Relaxed structures from a DFT study of the Σ7 (111) twist grain boundary in fcc Au

They can include metastable forms and reference structures, such as a clean host or a free molecule. Learned potentials proposed many of the starting structures, and made any amorphous part.

One form of the boundary (Au91), relaxed in r2SCAN:
91
Lattice="7.7162 0 0 3.8581 6.6824 0 0 0 31.3091" pbc="T T T"
Au 5.508 0.308 1.196
Au 2.766 1.275 1.196
Au 7.716 2.227 1.179
Au 4.961 3.184 1.191
Au 9.922 4.136 1.191
Au 7.158 5.099 1.196
Au 4.408 6.046 1.191
Au 1.109 0.952 3.549
Au 6.058 1.905 3.549
Au 8.266 3.825 3.549
Au 3.858 0 3.605
Au 3.325 2.871 3.592
Au 5.496 4.786 3.592
Au 10.469 5.708 3.592
Au 7.197 0.628 5.914
Au 1.645 2.578 5.914
Au 6.59 3.477 5.914
Au 4.434 1.568 5.999
Au 8.786 5.4 5.999
Au 6.071 6.397 5.999
Au 3.858 4.455 6.052
Au 3.858 0 8.417
Au 4.433 2.887 8.471
Au 9.929 4.741 8.471
Au 4.929 5.737 8.471
Au 6.591 0.978 8.555
Au 1.645 1.877 8.555
Au 7.197 3.827 8.555
Au 0.551 0.63 10.918
Au 3.326 1.584 10.876
Au 6.058 2.549 10.918
Au 8.824 3.503 10.918
Au 3.858 4.455 10.862
Au 6.611 5.429 10.876
Au 9.354 6.352 10.876
Au 2.208 0.321 13.276
Au 4.962 1.268 13.276
Au 7.716 2.227 13.289
Au 2.765 3.18 13.267
Au 5.509 4.145 13.267
Au 8.263 5.093 13.276
Au 11.017 6.039 13.267
Au 3.858 0 15.655
Au 6.615 0.952 15.658
Au 1.655 1.912 15.658
Au 4.413 2.864 15.651
Au 7.162 3.819 15.658
Au 9.919 4.77 15.651
Au 4.959 5.731 15.651
Au 0.557 0.643 18.042
Au 3.311 1.59 18.033
Au 6.065 2.537 18.042
Au 8.81 3.502 18.042
Au 3.858 4.455 18.02
Au 6.613 5.414 18.033
Au 9.366 6.361 18.033
Au 2.22 0.331 20.433
Au 4.964 1.253 20.433
Au 7.716 2.227 20.447
Au 2.75 3.18 20.391
Au 5.517 4.133 20.391
Au 8.249 5.098 20.433
Au 11.024 6.052 20.391
Au 6.645 0.946 22.839
Au 1.645 1.941 22.839
Au 4.377 2.856 22.754
Au 7.142 3.796 22.839
Au 9.93 4.805 22.754
Au 4.984 5.704 22.754
Au 3.858 0 22.892
Au 5.504 0.285 25.31
Au 2.789 1.283 25.31
Au 7.716 2.227 25.257
Au 7.14 5.115 25.31
Au 4.984 3.206 25.395
Au 9.929 4.104 25.395
Au 4.377 6.055 25.395
Au 3.858 0 27.704
Au 1.105 0.974 27.717
Au 6.078 1.897 27.717
Au 8.249 3.812 27.717
Au 3.308 2.857 27.76
Au 5.517 4.778 27.76
Au 10.465 5.73 27.76
Au 7.167 0.637 30.118
Au 4.416 1.583 30.113
Au 1.652 2.547 30.118
Au 6.613 3.499 30.118
Au 3.858 4.455 30.13
Au 8.808 5.407 30.113
Au 6.066 6.374 30.113

The cleaved cell (Au6), relaxed in r2SCAN with forces of up to 0.12 eV/Å left:
6
Lattice="2.7558 -0.9546 0 -0.5512 2.8639 0 0 0 27.2876" pbc="T T F"
Au 0.554 1.593 7.724
Au 1.657 0.32 10.092
Au 0.003 0.002 12.461
Au 0.554 1.593 14.827
Au 1.657 0.32 17.196
Au 0.003 0.002 19.564
